Relaxed structures: In0.875Ga0.125As/In0.5Al0.5As0.6875Sb0.3125 on In0.625Al0.375As(001)

Each layer is strained to the substrate's lattice, and an alloy is one quasirandom cell.

Bulk In0.5Al0.5As0.6875Sb0.3125, strained in its (001) plane (8 Al, 11 As, 8 In and 5 Sb atoms), relaxed in r2SCAN+rVV10:
32
Lattice="8.3835 0 0 0 8.3835 0 0 0 12.2034" pbc="T T T"
In 4.143 8.341 0.839
In 0.047 0.049 0.9
In 0.027 4.162 0.932
Al 4.153 4.206 0.862
As 6.171 4.279 2.291
As 2.209 4.175 2.399
As 6.285 8.305 2.401
As 2.103 0.023 2.51
Al 2.048 6.259 3.744
Al 2.121 2.132 3.817
In 6.251 2.146 3.85
Al 6.354 6.244 3.754
As 0.025 6.156 5.147
As 4.054 2.14 5.331
As 0.124 2.209 5.25
Sb 4.19 6.281 5.283
Al 4.152 0.124 6.699
Al 0.141 4.213 6.706
In 0.043 8.345 6.654
Al 4.07 4.108 6.803
Sb 6.313 4.141 8.168
Sb 6.198 0.06 8.292
As 2.096 4.245 8.271
Sb 2.195 8.313 8.401
Al 2.226 6.131 9.858
In 6.132 6.243 9.936
In 2.109 2.207 9.975
In 6.278 2.152 10.086
Sb 0.098 6.277 11.38
As 4.048 6.143 11.525
As 0.03 2.122 11.551
As 4.165 2.206 11.639

A superlattice of the two layers (12 Al, 42 As, 3 Ga, 33 In and 6 Sb atoms), relaxed in r2SCAN:
96
Lattice="8.3835 0 0 0 8.3835 0 0 0 36.7391" pbc="T T T"
In 0.004 4.195 0.634
In 0.012 8.37 0.593
In 4.165 0.072 0.766
Ga 4.163 4.131 0.753
As 6.21 4.163 2.138
As 6.33 0.018 2.214
As 2.151 4.175 2.185
As 2.039 0.01 2.268
In 6.275 6.266 3.727
In 2.074 2.113 3.829
In 6.301 2.111 3.78
In 2.096 6.265 3.776
As 4.202 6.286 5.323
As 8.363 6.275 5.319
As 4.213 2.091 5.364
As 8.354 2.103 5.401
In 4.22 4.21 6.913
In 8.352 4.221 6.934
In 8.351 8.349 6.939
In 4.217 8.36 6.917
As 2.1 4.195 8.439
As 6.281 4.292 8.543
As 2.108 8.381 8.461
As 6.267 8.279 8.565
In 2.118 2.11 10.012
In 6.273 2.107 10.012
In 2.114 6.274 10.015
Ga 6.272 6.27 10.023
As 0.003 2.081 11.541
As 4.289 6.199 11.521
As 8.288 6.297 11.454
As 4.198 2.192 11.611
Ga 4.222 4.218 13.022
In 8.368 4.211 13.045
In 4.219 8.364 13.037
In 8.361 8.359 13.087
As 2.213 4.216 14.467
As 6.185 4.201 14.519
As 2.125 8.372 14.597
As 6.263 8.38 14.656
In 2.166 2.14 16.099
In 6.232 2.141 16.148
In 2.147 6.254 16.122
In 6.245 6.248 16.167
As 0.019 2.12 17.606
As 0.023 6.277 17.642
As 4.187 2.191 17.802
As 4.176 6.192 17.788
In 0.024 0.022 19.175
In 0.034 4.182 19.198
Al 4.18 4.203 19.23
In 4.19 8.372 19.271
As 6.211 4.267 20.639
As 2.196 4.178 20.718
As 2.069 0.025 20.831
As 6.336 8.318 20.792
Al 6.375 6.235 22.108
Al 2.043 6.261 22.079
Al 2.108 2.134 22.153
In 6.286 2.158 22.226
As 0.038 6.152 23.511
As 0.146 2.213 23.633
Sb 4.191 6.278 23.62
As 4.054 2.14 23.667
Al 4.153 0.123 25.046
In 0.049 8.34 25.023
Al 0.148 4.217 25.079
Al 4.07 4.107 25.153
Sb 6.312 4.142 26.533
As 2.103 4.247 26.637
Sb 6.194 0.06 26.654
Sb 2.206 8.311 26.765
Al 2.224 6.13 28.228
In 2.107 2.209 28.343
In 6.132 6.244 28.309
In 6.278 2.151 28.46
Sb 0.102 6.282 29.764
As 0.032 2.113 29.932
As 4.041 6.133 29.896
As 4.158 2.218 30.014
In 4.124 8.339 31.396
In 0.062 0.049 31.511
In 0.025 4.158 31.516
Al 4.142 4.211 31.461
As 6.17 4.28 32.882
As 2.193 4.173 33.013
As 6.253 8.298 32.952
As 2.133 0.026 33.126
Al 6.336 6.263 34.331
In 6.209 2.123 34.414
Al 2.036 6.258 34.368
Al 2.141 2.136 34.46
As 8.37 6.264 35.728
As 0.076 2.11 35.791
Sb 4.193 6.208 35.893
As 4.084 2.194 35.983
